Relaxed structures from a DFT study of Ge (Fd-3m); in shear on (001) along [110]

They can include metastable forms, forms that only their symmetry keeps from distorting, and reference structures, such as a clean host or a free molecule. Many lattices were held, and may come from another functional.

The crystal (Ge), relaxed in r2SCAN with its shear strain held at 1.4% and its other strains free:
{"group": "C2/m", "cell": {"a": 6.912, "b": 4.017, "c": 4.016, "beta": 124.72}, "sites": [["Ge", "4i", 0.1251, 0.5, 0.8738]]}

The crystal (Ge), relaxed in r2SCAN with its shear strain held at 3.5% and its other strains free:
{"group": "C2/m", "cell": {"a": 6.847, "b": 4.019, "c": 4.012, "beta": 123.84}, "sites": [["Ge", "4i", 0.1253, 0.5, 0.8722]]}

The crystal (Ge), relaxed in r2SCAN with its shear strain held at 7% and its other strains free:
{"group": "C2/m", "cell": {"a": 6.752, "b": 4.02, "c": 4.005, "beta": 122.3}, "sites": [["Ge", "4i", 0.1258, 0.5, 0.8695]]}

The crystal (Ge), relaxed in r2SCAN with its shear strain held at 10.5% and its other strains free:
{"group": "C2/m", "cell": {"a": 6.666, "b": 4.024, "c": 3.99, "beta": 120.6}, "sites": [["Ge", "4i", 0.1269, 0.5, 0.8672]]}

The crystal (Ge), relaxed in r2SCAN with its shear strain held at 14% and its other strains free:
{"group": "C2/m", "cell": {"a": 6.589, "b": 4.025, "c": 3.973, "beta": 118.83}, "sites": [["Ge", "4i", 0.128, 0.5, 0.8645]]}

The crystal (Ge), relaxed in r2SCAN with its shear strain held at 17.5% and its other strains free:
{"group": "C2/m", "cell": {"a": 6.527, "b": 4.026, "c": 3.951, "beta": 116.94}, "sites": [["Ge", "4i", 0.1295, 0.5, 0.8621]]}

The crystal (Ge), relaxed in r2SCAN with its shear strain held at 21% and its other strains free:
{"group": "C2/m", "cell": {"a": 6.474, "b": 4.024, "c": 3.929, "beta": 115.0}, "sites": [["Ge", "4i", 0.1312, 0.5, 0.8594]]}

The crystal (Ge), relaxed in r2SCAN with its shear strain held at 24.5% and its other strains free:
{"group": "C2/m", "cell": {"a": 6.426, "b": 4.017, "c": 3.907, "beta": 113.04}, "sites": [["Ge", "4i", 0.1328, 0.5, 0.856]]}

The crystal (Ge), relaxed in r2SCAN with its shear strain held at 31.5% and its other strains free:
{"group": "C2/m", "cell": {"a": 6.358, "b": 3.978, "c": 3.848, "beta": 108.89}, "sites": [["Ge", "4i", 0.1371, 0.5, 0.8474]]}

The crystal (Ge), relaxed in r2SCAN with its shear strain held at 29.75% and its other strains free:
{"group": "C2/m", "cell": {"a": 6.368, "b": 3.994, "c": 3.868, "beta": 110.0}, "sites": [["Ge", "4i", 0.1359, 0.5, 0.85]]}

The crystal (Ge), relaxed in r2SCAN with its shear strain held at 28% and its other strains free:
{"group": "C2/m", "cell": {"a": 6.383, "b": 4.002, "c": 3.881, "beta": 111.03}, "sites": [["Ge", "4i", 0.1349, 0.5, 0.852]]}

The crystal (Ge), relaxed in r2SCAN with its shear strain held at 26.81% and its other strains free:
{"group": "C2/m", "cell": {"a": 6.397, "b": 4.008, "c": 3.89, "beta": 111.72}, "sites": [["Ge", "4i", 0.1342, 0.5, 0.8534]]}

The crystal (Ge), relaxed in PBEsol with its shear strain held at 1.4% and its other strains free:
{"group": "C2/m", "cell": {"a": 6.906, "b": 4.014, "c": 4.012, "beta": 124.72}, "sites": [["Ge", "4i", 0.125, 0.5, 0.8737]]}

The crystal (Ge), relaxed in PBEsol with its shear strain held at 3.5% and its other strains free:
{"group": "C2/m", "cell": {"a": 6.841, "b": 4.014, "c": 4.009, "beta": 123.85}, "sites": [["Ge", "4i", 0.1252, 0.5, 0.8719]]}

The crystal (Ge), relaxed in PBEsol with its shear strain held at 7% and its other strains free:
{"group": "C2/m", "cell": {"a": 6.741, "b": 4.017, "c": 3.998, "beta": 122.28}, "sites": [["Ge", "4i", 0.1259, 0.5, 0.869]]}

The crystal (Ge), relaxed in PBEsol with its shear strain held at 10.5% and its other strains free:
{"group": "C2/m", "cell": {"a": 6.655, "b": 4.02, "c": 3.982, "beta": 120.58}, "sites": [["Ge", "4i", 0.127, 0.5, 0.8662]]}

The crystal (Ge), relaxed in PBEsol with its shear strain held at 14% and its other strains free:
{"group": "C2/m", "cell": {"a": 6.581, "b": 4.02, "c": 3.962, "beta": 118.77}, "sites": [["Ge", "4i", 0.1282, 0.5, 0.8634]]}

The crystal (Ge), relaxed in PBEsol with its shear strain held at 17.5% and its other strains free:
{"group": "C2/m", "cell": {"a": 6.511, "b": 4.018, "c": 3.938, "beta": 116.89}, "sites": [["Ge", "4i", 0.1297, 0.5, 0.86]]}

The crystal (Ge), relaxed in PBEsol with its shear strain held at 21% and its other strains free:
{"group": "C2/m", "cell": {"a": 6.445, "b": 4.01, "c": 3.911, "beta": 114.95}, "sites": [["Ge", "4i", 0.1313, 0.5, 0.8559]]}

The crystal (Ge), relaxed in PBEsol with its shear strain held at 28% and its other strains free:
{"group": "C2/m", "cell": {"a": 6.341, "b": 3.973, "c": 3.849, "beta": 110.88}, "sites": [["Ge", "4i", 0.1352, 0.5, 0.8452]]}

The crystal (Ge), relaxed in PBEsol with its shear strain held at 26.25% and its other strains free:
{"group": "C2/m", "cell": {"a": 6.361, "b": 3.989, "c": 3.867, "beta": 111.94}, "sites": [["Ge", "4i", 0.1342, 0.5, 0.8487]]}

The crystal (Ge), relaxed in PBEsol with its shear strain held at 24.5% and its other strains free:
{"group": "C2/m", "cell": {"a": 6.388, "b": 3.997, "c": 3.882, "beta": 112.96}, "sites": [["Ge", "4i", 0.1332, 0.5, 0.8513]]}

The crystal (Ge), relaxed in RPBE with its shear strain held at 1.4% and its other strains free:
{"group": "C2/m", "cell": {"a": 7.078, "b": 4.113, "c": 4.112, "beta": 124.71}, "sites": [["Ge", "4i", 0.125, 0.5, 0.8739]]}

The crystal (Ge), relaxed in RPBE with its shear strain held at 3.5% and its other strains free:
{"group": "C2/m", "cell": {"a": 7.012, "b": 4.114, "c": 4.11, "beta": 123.86}, "sites": [["Ge", "4i", 0.1252, 0.5, 0.8722]]}

The crystal (Ge), relaxed in RPBE with its shear strain held at 7% and its other strains free:
{"group": "C2/m", "cell": {"a": 6.911, "b": 4.118, "c": 4.1, "beta": 122.3}, "sites": [["Ge", "4i", 0.1259, 0.5, 0.8696]]}

The crystal (Ge), relaxed in RPBE with its shear strain held at 10.5% and its other strains free:
{"group": "C2/m", "cell": {"a": 6.824, "b": 4.122, "c": 4.087, "beta": 120.62}, "sites": [["Ge", "4i", 0.1269, 0.5, 0.8672]]}

The crystal (Ge), relaxed in RPBE with its shear strain held at 14% and its other strains free:
{"group": "C2/m", "cell": {"a": 6.748, "b": 4.126, "c": 4.068, "beta": 118.82}, "sites": [["Ge", "4i", 0.1282, 0.5, 0.8649]]}

The crystal (Ge), relaxed in RPBE with its shear strain held at 17.5% and its other strains free:
{"group": "C2/m", "cell": {"a": 6.684, "b": 4.126, "c": 4.05, "beta": 116.97}, "sites": [["Ge", "4i", 0.1296, 0.5, 0.8624]]}

The crystal (Ge), relaxed in RPBE with its shear strain held at 21% and its other strains free:
{"group": "C2/m", "cell": {"a": 6.628, "b": 4.126, "c": 4.029, "beta": 115.06}, "sites": [["Ge", "4i", 0.1312, 0.5, 0.86]]}

The crystal (Ge), relaxed in RPBE with its shear strain held at 28% and its other strains free:
{"group": "C2/m", "cell": {"a": 6.54, "b": 4.105, "c": 3.971, "beta": 110.98}, "sites": [["Ge", "4i", 0.1354, 0.5, 0.8528]]}

The crystal (Ge), relaxed in RPBE with its shear strain held at 31.5% and its other strains free:
{"group": "C2/m", "cell": {"a": 6.514, "b": 4.072, "c": 3.916, "beta": 108.65}, "sites": [["Ge", "4i", 0.1379, 0.5, 0.8464]]}

The crystal (Ge), relaxed in RPBE with its shear strain held at 24.5% and its other strains free:
{"group": "C2/m", "cell": {"a": 6.581, "b": 4.121, "c": 4.004, "beta": 113.07}, "sites": [["Ge", "4i", 0.1331, 0.5, 0.8571]]}
